Relaxed structures: P-4m2 InGaAs2(100) [zincblende (110)] on P63mc InN(11-20)

3 cells of InGaAs2(100) on 2 of InN(11-20), with [001] along [0001]; the film is strained by −1.0% and −3.5% in the plane and +1.9% along its normal. The learned potential PET-MAD placed the film on the substrate, for up to three pairs of terminations. DFT then relaxed up to 6 Å on each side of the interface, with the rest of the substrate held and the rest of the film rigid, and the same atoms of each slab alone.

The interface (36 As, 18 Ga, 70 In and 52 N atoms), relaxed in r2SCAN+rVV10:
176
Lattice="5.723 0 0 0 12.2644 0 0 0 60.48" pbc="T T F"
N 0.712 1.997 6.824
N 3.573 4.13 6.827
N 0.712 8.13 6.824
N 3.573 10.263 6.827
In 2.737 2.245 7.073
In 5.599 3.882 7.076
In 2.737 8.377 7.073
In 5.599 10.014 7.076
In 0.01 0.993 8.576
N 3.57 1.031 8.621
N 0.709 5.1 8.622
In 2.872 5.137 8.578
In 0.01 7.125 8.576
N 3.57 7.163 8.621
N 0.709 11.232 8.622
In 2.872 11.269 8.578
N 0.695 2.032 10.377
In 2.865 2.053 10.415
In 0.003 4.077 10.416
N 3.556 4.099 10.378
N 0.695 8.164 10.377
In 2.865 8.185 10.415
In 0.003 10.209 10.416
N 3.556 10.231 10.378
In 0.011 1.022 12.157
N 3.566 1.022 12.157
N 0.705 5.11 12.157
In 2.872 5.11 12.157
In 0.011 7.154 12.157
N 3.566 7.154 12.157
N 0.705 11.242 12.157
In 2.872 11.242 12.157
N 0.705 2.044 13.927
In 2.872 2.044 13.927
In 0.011 4.088 13.927
N 3.566 4.088 13.927
N 0.705 8.176 13.927
In 2.872 8.176 13.927
In 0.011 10.22 13.927
N 3.566 10.22 13.927
In 0.011 1.022 15.697
N 3.566 1.022 15.697
N 0.705 5.11 15.697
In 2.872 5.11 15.697
In 0.011 7.154 15.697
N 3.566 7.154 15.697
N 0.705 11.242 15.697
In 2.872 11.242 15.697
N 0.705 2.044 17.468
In 2.872 2.044 17.468
In 0.011 4.088 17.468
N 3.566 4.088 17.468
N 0.705 8.176 17.468
In 2.872 8.176 17.468
In 0.011 10.22 17.468
N 3.566 10.22 17.468
In 0.011 1.022 19.238
N 3.566 1.022 19.238
N 0.705 5.11 19.238
In 2.872 5.11 19.238
In 0.011 7.154 19.238
N 3.566 7.154 19.238
N 0.705 11.242 19.238
In 2.872 11.242 19.238
N 0.705 2.044 21.008
In 2.872 2.044 21.008
In 0.011 4.088 21.008
N 3.566 4.088 21.008
N 0.705 8.176 21.008
In 2.872 8.176 21.008
In 0.011 10.22 21.008
N 3.566 10.22 21.008
In 0.011 1.022 22.778
N 3.566 1.022 22.778
N 0.705 5.11 22.778
In 2.872 5.11 22.778
In 0.011 7.154 22.778
N 3.566 7.154 22.778
N 0.705 11.242 22.778
In 2.872 11.242 22.778
In 2.863 2.041 24.541
N 0.707 2.062 24.501
In 0.003 4.087 24.534
N 3.563 4.094 24.549
In 2.865 8.189 24.542
In 0 10.194 24.513
N 0.694 8.151 24.597
N 3.561 10.222 24.569
In 5.718 0.986 26.227
N 3.563 1.02 26.277
In 2.876 5.104 26.318
N 0.713 5.15 26.297
N 3.543 7.165 26.338
N 0.744 11.2 26.261
In 5.706 7.146 26.37
In 2.909 11.257 26.376
N 0.733 2.001 27.894
In 0.089 4.019 27.986
In 0.094 10.232 28.006
N 3.579 4.184 28.091
In 2.855 8.13 28.098
N 3.607 10.128 28.12
In 2.825 1.99 28.163
N 0.665 8.103 28.304
In 5.039 1.435 29.639
As 5.285 7.624 29.88
In 3.703 5.2 29.98
In 3.881 10.117 30.342
As 0.342 11.485 30.334
As 5.722 3.728 30.631
As 2.802 1.517 32.093
As 2.534 5.699 32.245
Ga 1.041 7.629 32.178
As 2.445 9.648 32.394
Ga 1.418 3.491 32.531
Ga 1.377 11.861 32.556
In 4.039 1.546 34.358
In 4.098 5.635 34.379
As 5.693 7.645 34.399
In 4.108 9.657 34.422
As 5.671 3.569 34.485
As 5.623 11.761 34.487
As 2.59 1.533 36.529
Ga 1.251 3.576 36.529
As 2.59 5.621 36.529
Ga 1.251 7.664 36.529
As 2.59 9.709 36.529
Ga 1.251 11.752 36.529
In 4.108 1.511 38.633
As 5.681 3.556 38.633
In 4.108 5.599 38.633
As 5.681 7.644 38.633
In 4.108 9.688 38.633
As 5.681 11.732 38.633
As 2.59 1.533 40.737
Ga 1.251 3.576 40.737
As 2.59 5.621 40.737
Ga 1.251 7.664 40.737
As 2.59 9.709 40.737
Ga 1.251 11.752 40.737
In 4.108 1.511 42.841
As 5.681 3.556 42.841
In 4.108 5.599 42.841
As 5.681 7.644 42.841
In 4.108 9.688 42.841
As 5.681 11.732 42.841
As 2.59 1.533 44.944
Ga 1.251 3.576 44.944
As 2.59 5.621 44.944
Ga 1.251 7.664 44.944
As 2.59 9.709 44.944
Ga 1.251 11.752 44.944
In 4.108 1.511 47.048
As 5.681 3.556 47.048
In 4.108 5.599 47.048
As 5.681 7.644 47.048
In 4.108 9.688 47.048
As 5.681 11.732 47.048
Ga 1.274 3.561 49.113
Ga 1.274 7.649 49.113
Ga 1.274 11.738 49.113
As 2.626 1.518 49.191
As 2.626 5.606 49.191
As 2.626 9.694 49.191
As 5.67 3.557 51.185
As 5.67 7.646 51.185
As 5.67 11.734 51.185
In 4.074 1.514 51.407
In 4.074 5.602 51.407
In 4.074 9.69 51.407
Ga 1.649 3.557 52.907
Ga 1.649 7.646 52.907
Ga 1.649 11.734 52.907
As 2.733 1.512 53.699
As 2.733 5.6 53.699
As 2.733 9.688 53.699

The strained slab of P-4m2 InGaAs2(100) [zincblende (110)] alone (36 As, 18 Ga and 18 In atoms), relaxed in r2SCAN+rVV10:
72
Lattice="5.723 0 0 0 12.2644 0 0 0 38.4" pbc="T T F"
As 0.211 3.557 7.354
As 0.212 7.645 7.354
As 0.211 11.733 7.354
In 4.518 1.513 7.976
In 4.518 5.601 7.976
In 4.518 9.689 7.976
Ga 1.221 3.558 9.603
Ga 1.221 7.646 9.603
Ga 1.221 11.735 9.603
As 2.581 1.514 9.669
As 2.581 5.602 9.669
As 2.581 9.691 9.669
In 4.116 1.512 11.785
As 5.704 3.556 11.759
In 4.116 5.6 11.785
As 5.704 7.644 11.759
In 4.116 9.688 11.785
As 5.704 11.732 11.759
As 2.585 1.516 13.874
Ga 1.246 3.559 13.874
As 2.585 5.604 13.874
Ga 1.246 7.647 13.874
As 2.585 9.692 13.874
Ga 1.246 11.735 13.874
In 4.103 1.494 15.978
As 5.676 3.539 15.978
In 4.103 5.582 15.978
As 5.676 7.627 15.978
In 4.103 9.671 15.978
As 5.676 11.715 15.978
As 2.585 1.516 18.082
Ga 1.246 3.559 18.082
As 2.585 5.604 18.082
Ga 1.246 7.647 18.082
As 2.585 9.692 18.082
Ga 1.246 11.735 18.082
In 4.103 1.494 20.186
As 5.676 3.539 20.186
In 4.103 5.582 20.186
As 5.676 7.627 20.186
In 4.103 9.671 20.186
As 5.676 11.715 20.186
As 2.585 1.516 22.289
Ga 1.246 3.559 22.29
As 2.585 5.604 22.289
Ga 1.246 7.647 22.29
As 2.585 9.692 22.289
Ga 1.246 11.735 22.29
In 4.103 1.494 24.393
As 5.676 3.539 24.393
In 4.103 5.582 24.393
As 5.676 7.627 24.393
In 4.103 9.671 24.393
As 5.676 11.715 24.393
As 2.621 1.5 26.535
Ga 1.269 3.544 26.458
As 2.621 5.589 26.535
Ga 1.269 7.632 26.458
As 2.621 9.677 26.535
Ga 1.269 11.72 26.458
As 5.665 3.54 28.53
As 5.665 7.628 28.53
As 5.665 11.716 28.53
In 4.069 1.496 28.752
In 4.069 5.585 28.752
In 4.069 9.673 28.752
Ga 1.644 3.54 30.252
Ga 1.644 7.628 30.252
Ga 1.644 11.716 30.252
As 2.728 1.495 31.044
As 2.728 5.583 31.044
As 2.728 9.671 31.044

The interface (36 As, 18 Ga, 70 In and 52 N atoms), relaxed in r2SCAN+rVV10:
176
Lattice="5.723 0 0 0 12.2644 0 0 0 60.48" pbc="T T F"
N 0.712 1.997 6.924
N 3.573 4.13 6.927
N 0.712 8.13 6.924
N 3.573 10.263 6.927
In 2.737 2.245 7.173
In 5.599 3.882 7.176
In 2.737 8.377 7.173
In 5.599 10.014 7.176
In 0.01 0.993 8.676
N 3.57 1.031 8.721
N 0.709 5.1 8.722
In 2.872 5.137 8.679
In 0.01 7.125 8.676
N 3.57 7.163 8.721
N 0.709 11.232 8.722
In 2.872 11.269 8.679
N 0.695 2.032 10.478
In 2.865 2.053 10.515
In 0.003 4.077 10.516
N 3.556 4.099 10.478
N 0.695 8.164 10.478
In 2.865 8.185 10.515
In 0.003 10.209 10.516
N 3.556 10.231 10.478
In 0.011 1.022 12.257
N 3.566 1.022 12.257
N 0.705 5.11 12.257
In 2.872 5.11 12.257
In 0.011 7.154 12.257
N 3.566 7.154 12.257
N 0.705 11.242 12.257
In 2.872 11.242 12.257
N 0.705 2.044 14.027
In 2.872 2.044 14.027
In 0.011 4.088 14.027
N 3.566 4.088 14.027
N 0.705 8.176 14.027
In 2.872 8.176 14.027
In 0.011 10.22 14.027
N 3.566 10.22 14.027
In 0.011 1.022 15.798
N 3.566 1.022 15.798
N 0.705 5.11 15.798
In 2.872 5.11 15.798
In 0.011 7.154 15.798
N 3.566 7.154 15.798
N 0.705 11.242 15.798
In 2.872 11.242 15.798
N 0.705 2.044 17.568
In 2.872 2.044 17.568
In 0.011 4.088 17.568
N 3.566 4.088 17.568
N 0.705 8.176 17.568
In 2.872 8.176 17.568
In 0.011 10.22 17.568
N 3.566 10.22 17.568
In 0.011 1.022 19.338
N 3.566 1.022 19.338
N 0.705 5.11 19.338
In 2.872 5.11 19.338
In 0.011 7.154 19.338
N 3.566 7.154 19.338
N 0.705 11.242 19.338
In 2.872 11.242 19.338
N 0.705 2.044 21.108
In 2.872 2.044 21.108
In 0.011 4.088 21.108
N 3.566 4.088 21.108
N 0.705 8.176 21.108
In 2.872 8.176 21.108
In 0.011 10.22 21.108
N 3.566 10.22 21.108
In 0.011 1.022 22.878
N 3.566 1.022 22.878
N 0.705 5.11 22.878
In 2.872 5.11 22.878
In 0.011 7.154 22.878
N 3.566 7.154 22.878
N 0.705 11.242 22.878
In 2.872 11.242 22.878
In 2.878 2.051 24.637
N 3.588 4.07 24.567
In 2.858 8.201 24.597
In 5.715 10.197 24.629
N 0.706 2.03 24.677
In 0.015 4.094 24.673
N 0.698 8.163 24.694
N 3.551 10.234 24.673
In 2.907 5.155 26.319
N 3.631 7.212 26.331
In 0.002 1.016 26.449
N 3.569 0.952 26.385
N 0.766 5.114 26.414
N 0.663 11.211 26.425
In 2.822 11.241 26.43
In 0.059 7.122 26.507
N 3.782 4.043 27.784
In 2.949 2.181 28.018
In 2.929 8.111 28.076
In 5.665 10.26 28.165
N 0.74 1.808 28.283
In 0.049 4.078 28.271
N 0.689 8.271 28.326
N 3.487 10.247 28.331
As 2.349 10.78 29.85
Ga 1.121 1.002 29.995
Ga 1.51 4.599 30.287
As 2.857 6.65 30.25
Ga 1.118 8.336 30.284
As 2.844 2.563 30.583
In 3.925 10.812 32.086
As 0.056 0.377 32.182
As 5.604 8.799 32.316
As 0.175 4.653 32.408
In 4.24 6.62 32.425
In 4.426 2.547 32.552
Ga 1.311 0.492 34.392
As 2.635 6.708 34.449
Ga 1.276 8.751 34.402
As 2.671 10.747 34.376
As 2.659 2.549 34.458
Ga 1.366 4.635 34.488
As 0.027 0.528 36.534
In 4.177 2.572 36.534
As 0.027 4.617 36.534
In 4.177 6.66 36.534
As 0.027 8.705 36.534
In 4.177 10.748 36.534
Ga 1.321 0.548 38.638
As 2.659 2.593 38.637
Ga 1.321 4.636 38.638
As 2.659 6.681 38.637
Ga 1.321 8.724 38.638
As 2.659 10.769 38.637
As 0.027 0.528 40.742
In 4.177 2.572 40.741
As 0.027 4.617 40.742
In 4.177 6.66 40.741
As 0.027 8.705 40.742
In 4.177 10.748 40.741
Ga 1.321 0.548 42.845
As 2.659 2.593 42.845
Ga 1.321 4.636 42.845
As 2.659 6.681 42.845
Ga 1.321 8.724 42.845
As 2.659 10.769 42.845
As 0.027 0.528 44.949
In 4.177 2.572 44.949
As 0.027 4.617 44.949
In 4.177 6.66 44.949
As 0.027 8.705 44.949
In 4.177 10.748 44.949
Ga 1.321 0.548 47.053
As 2.659 2.593 47.053
Ga 1.321 4.636 47.053
As 2.659 6.681 47.053
Ga 1.321 8.724 47.053
As 2.659 10.769 47.053
In 4.187 2.588 49.138
In 4.187 6.676 49.138
In 4.187 10.764 49.138
As 0.05 0.545 49.166
As 0.05 4.633 49.166
As 0.05 8.721 49.166
Ga 1.303 0.543 51.321
As 2.656 2.587 51.258
Ga 1.303 4.631 51.321
As 2.656 6.675 51.258
Ga 1.303 8.719 51.321
As 2.656 10.763 51.258
In 4.601 2.586 52.941
In 4.601 6.674 52.941
In 4.601 10.762 52.941
As 0.289 0.541 53.575
As 0.289 4.629 53.575
As 0.289 8.717 53.575

The strained slab of P-4m2 InGaAs2(100) [zincblende (110)] alone (36 As, 18 Ga and 18 In atoms), relaxed in r2SCAN+rVV10:
72
Lattice="5.723 0 0 0 12.2644 0 0 0 38.4" pbc="T T F"
As 2.791 2.581 7.354
As 2.791 6.669 7.354
As 2.791 10.757 7.354
Ga 1.714 0.537 8.158
Ga 1.713 4.625 8.158
Ga 1.714 8.713 8.157
In 4.135 2.581 9.642
In 4.135 6.669 9.642
In 4.135 10.757 9.642
As 0.001 0.537 9.872
As 0.001 4.625 9.873
As 0.001 8.713 9.872
Ga 1.333 0.537 11.944
As 2.685 2.581 11.852
Ga 1.333 4.626 11.944
As 2.685 6.669 11.852
Ga 1.333 8.714 11.944
As 2.685 10.757 11.852
As 0.019 0.53 14.004
In 4.169 2.574 14.004
As 0.019 4.618 14.004
In 4.169 6.662 14.004
As 0.019 8.707 14.004
In 4.169 10.75 14.004
Ga 1.312 0.55 16.108
As 2.651 2.595 16.107
Ga 1.312 4.638 16.108
As 2.651 6.683 16.107
Ga 1.312 8.726 16.108
As 2.651 10.771 16.107
As 0.019 0.53 18.211
In 4.169 2.574 18.211
As 0.019 4.618 18.211
In 4.169 6.662 18.211
As 0.019 8.707 18.211
In 4.169 10.75 18.211
Ga 1.312 0.55 20.315
As 2.651 2.595 20.315
Ga 1.312 4.638 20.315
As 2.651 6.683 20.315
Ga 1.312 8.726 20.315
As 2.651 10.771 20.315
As 0.019 0.53 22.419
In 4.169 2.574 22.419
As 0.019 4.618 22.419
In 4.169 6.662 22.419
As 0.019 8.707 22.419
In 4.169 10.75 22.419
Ga 1.312 0.55 24.523
As 2.651 2.595 24.523
Ga 1.312 4.638 24.523
As 2.651 6.683 24.523
Ga 1.312 8.726 24.523
As 2.651 10.771 24.523
As 0.042 0.547 26.636
In 4.179 2.59 26.608
As 0.042 4.635 26.636
In 4.179 6.678 26.608
As 0.042 8.723 26.636
In 4.179 10.766 26.608
As 2.648 2.589 28.728
As 2.648 6.677 28.728
As 2.648 10.765 28.728
Ga 1.295 0.545 28.791
Ga 1.295 4.633 28.791
Ga 1.295 8.721 28.791
In 4.593 2.588 30.411
In 4.593 6.676 30.411
In 4.593 10.764 30.411
As 0.281 0.543 31.045
As 0.281 4.631 31.045
As 0.281 8.719 31.045
